Relaxed structures: Fm-3m GdSb(100) on Fm-3m TiN(100)

1 cell of GdSb(100) on 2 of TiN(100), with [01-1] along [001]; the film is strained by −3.9% and −3.9% in the plane and +0.7% along its normal. The learned potential PET-MAD placed the film on the substrate, for up to three pairs of terminations. DFT then relaxed up to 6 Å on each side of the interface, with the rest of the substrate held and the rest of the film rigid, and the same atoms of each slab alone.

The interface (4 Gd, 12 N, 4 Sb and 12 Ti atoms), relaxed in r2SCAN+rVV10:
32
Lattice="2.9929 2.9929 0 -2.9929 2.9929 0 0 0 36" pbc="T T F"
N -2.991 2.993 6.548
N 0.001 2.993 6.548
Ti -1.496 4.487 6.73
Ti 1.497 4.487 6.73
Ti -0.002 2.991 8.731
Ti 2.991 2.991 8.731
N -1.497 4.488 8.711
N 1.496 4.488 8.711
Ti 1.494 1.496 10.811
N 0 2.992 10.841
Ti 1.494 4.489 10.811
N 0 5.984 10.841
N 1.495 1.495 12.905
N 1.495 4.488 12.93
Ti -0.002 2.992 12.961
Ti 2.991 2.992 12.961
Ti 1.494 1.495 15.012
N -0.002 2.992 15.086
N 2.991 2.992 15.086
Ti 1.494 4.488 15.074
N 1.495 1.495 17.034
Ti -0.003 2.991 17.125
Ti 2.992 2.992 17.125
N 1.495 4.487 17.31
Sb -1.5 4.477 19.902
Gd 1.494 4.478 19.977
Gd -1.501 4.469 23.085
Sb 1.492 4.47 23.109
Sb -1.502 4.468 26.174
Gd 1.491 4.465 26.267
Gd -1.504 4.466 29.179
Sb 1.49 4.467 29.482

The strained slab of Fm-3m GdSb(100) alone (4 Gd and 4 Sb atoms), relaxed in r2SCAN+rVV10:
8
Lattice="2.9929 2.9929 0 -2.9929 2.9929 0 0 0 23.04" pbc="T T F"
Sb -1.499 4.457 6.668
Gd 1.494 4.457 6.923
Gd -1.499 4.457 9.881
Sb 1.494 4.457 9.985
Sb -1.5 4.457 13.025
Gd 1.494 4.455 13.118
Gd -1.501 4.455 16.029
Sb 1.493 4.456 16.333
